Relaxed structures: Cmcm YSi(111) on Immm Nb3B4(001)

2 cells of YSi(111) on 6 of Nb3B4(001), with [11-2] along [010]; the film is strained by +3.1% and −3.8% in the plane and +0.3% along its normal. The learned potential PET-MAD placed the film on the substrate, for up to three pairs of terminations. DFT then relaxed up to 6 Å on each side of the interface, with the rest of the substrate held and the rest of the film rigid, and the same atoms of each slab alone.

The interface (48 B, 36 Nb, 20 Si and 20 Y atoms), relaxed in r2SCAN+rVV10:
124
Lattice="0 6.5964 0 -9.4232 0 0 0 0 40.32" pbc="T T F"
Nb -6.284 1.648 7.055
Nb -3.143 1.648 7.055
Nb -0.002 1.648 7.055
Nb -6.284 4.947 7.055
Nb -3.143 4.947 7.055
Nb -0.002 4.947 7.055
B -7.854 3.294 7.76
B -4.713 3.294 7.76
B -1.572 3.294 7.76
B -7.854 6.593 7.76
B -4.713 6.593 7.76
B -1.572 6.593 7.76
B -6.285 3.296 8.7
B -3.143 3.296 8.7
B -0.002 3.296 8.7
B -6.285 6.595 8.7
B -3.143 6.595 8.7
B -0.002 6.595 8.7
Nb -7.856 1.648 9.602
Nb -4.715 1.648 9.602
Nb -1.573 1.648 9.602
Nb -7.856 4.946 9.602
Nb -4.715 4.946 9.602
Nb -1.573 4.946 9.602
B -6.285 3.297 10.503
B -3.144 3.297 10.503
B -0.003 3.297 10.503
B -6.285 6.596 10.503
B -3.144 6.596 10.503
B -0.003 6.596 10.503
B -7.854 0 11.456
B -4.713 0 11.456
B -1.572 0 11.456
B -7.854 3.299 11.456
B -4.713 3.299 11.456
B -1.572 3.299 11.456
Nb -6.282 1.649 12.189
Nb -3.141 1.649 12.189
Nb 0 1.649 12.189
Nb -6.282 4.947 12.189
Nb -3.141 4.947 12.189
Nb 0 4.947 12.189
Nb -7.853 0 14.017
Nb -4.712 0 14.017
Nb -1.57 0 14.017
Nb -7.853 3.298 14.017
Nb -4.712 3.298 14.017
Nb -1.57 3.298 14.017
B -3.141 1.648 14.744
B -9.417 1.649 14.774
B -6.288 1.648 14.771
B -3.139 4.946 14.756
B -9.417 4.95 14.774
B -6.29 4.95 14.771
B -7.854 1.649 15.734
B -4.719 1.649 15.708
B -1.562 1.648 15.71
B -4.722 4.95 15.71
B -1.557 4.949 15.723
B -7.856 4.953 15.746
Nb -6.298 0.006 16.647
Nb -3.138 0.008 16.587
Nb -9.419 3.306 16.647
Nb -6.288 3.305 16.635
Nb -3.136 3.287 16.592
Nb -9.412 0.002 16.66
B -4.716 1.654 17.526
B -1.568 1.657 17.53
B -4.719 4.938 17.523
B -7.851 1.644 17.593
B -1.556 4.938 17.567
B -7.856 4.979 17.629
B -3.151 1.639 18.387
B -3.133 4.931 18.37
B -6.257 1.652 18.485
B -0.014 1.653 18.457
B -6.286 4.953 18.535
B -0.005 4.948 18.571
Nb -4.664 6.55 19.138
Nb -1.625 0.004 19.189
Nb -4.639 3.327 19.175
Nb -1.68 3.278 19.242
Nb -7.833 3.294 19.252
Nb -7.847 0.083 19.45
Si -3.14 5.839 21.192
Y -0.308 4.754 21.523
Y -5.231 1.458 21.583
Si -7.902 2.469 21.558
Si -3.212 3.51 21.694
Y -5.984 4.754 21.794
Y -1.205 1.434 22.066
Si -7.916 0.223 22.273
Si -6.067 0.355 24.068
Si -1.296 3.697 24.116
Y -3.29 5.8 24.151
Y -7.984 2.554 24.321
Y -4.144 2.58 24.772
Y -8.909 5.87 24.863
Si -1.43 1.442 25.036
Si -6.11 4.723 24.99
Si -9.089 1.622 26.806
Si -4.378 4.92 26.806
Y -6.318 0.488 26.988
Y -1.607 3.786 26.988
Y -2.532 0.516 27.608
Y -7.244 3.814 27.608
Si -4.476 2.677 27.789
Si -9.188 5.975 27.789
Si -2.747 2.903 29.558
Si -7.459 6.201 29.558
Y -9.416 1.765 29.743
Y -4.705 5.063 29.743
Y -5.621 1.796 30.35
Y -0.91 5.095 30.35
Si -2.855 0.672 30.525
Si -7.567 3.971 30.525
Si -1.146 0.838 32.405
Si -5.858 4.136 32.405
Y -3.064 3.073 32.462
Y -7.776 6.371 32.462
Y -8.614 3.081 33.067
Y -3.903 6.379 33.067
Si -5.826 1.904 33.301
Si -1.115 5.202 33.301

The strained slab of Cmcm YSi(111) alone (20 Si and 20 Y atoms), relaxed in r2SCAN+rVV10:
40
Lattice="0 6.5964 0 -9.4232 0 0 0 0 25.6" pbc="T T F"
Si -7.806 2.463 6.78
Si -3.095 5.761 6.78
Y -5.017 1.314 7.008
Y -0.306 4.612 7.008
Y -1.151 1.318 7.623
Y -5.863 4.616 7.623
Si -7.766 0.24 7.673
Si -3.054 3.538 7.673
Si -6.029 0.414 9.567
Si -1.317 3.713 9.567
Y -7.979 2.578 9.723
Y -3.267 5.876 9.723
Y -4.185 2.614 10.334
Y -8.897 5.912 10.334
Si -1.431 1.468 10.526
Si -6.143 4.766 10.526
Si -9.12 1.676 12.308
Si -4.409 4.974 12.308
Y -6.349 0.542 12.49
Y -1.638 3.84 12.49
Y -2.563 0.57 13.11
Y -7.274 3.868 13.11
Si -4.507 2.731 13.291
Si -9.218 6.029 13.291
Si -2.778 2.957 15.06
Si -7.49 6.255 15.06
Y -0.024 1.818 15.245
Y -4.736 5.117 15.245
Y -5.652 1.85 15.852
Y -0.941 5.148 15.852
Si -2.886 0.726 16.027
Si -7.598 4.024 16.027
Si -1.177 0.892 17.907
Si -5.889 4.19 17.907
Y -3.095 3.127 17.964
Y -7.807 6.425 17.964
Y -8.645 3.135 18.569
Y -3.933 6.433 18.569
Si -5.857 1.958 18.803
Si -1.145 5.256 18.803
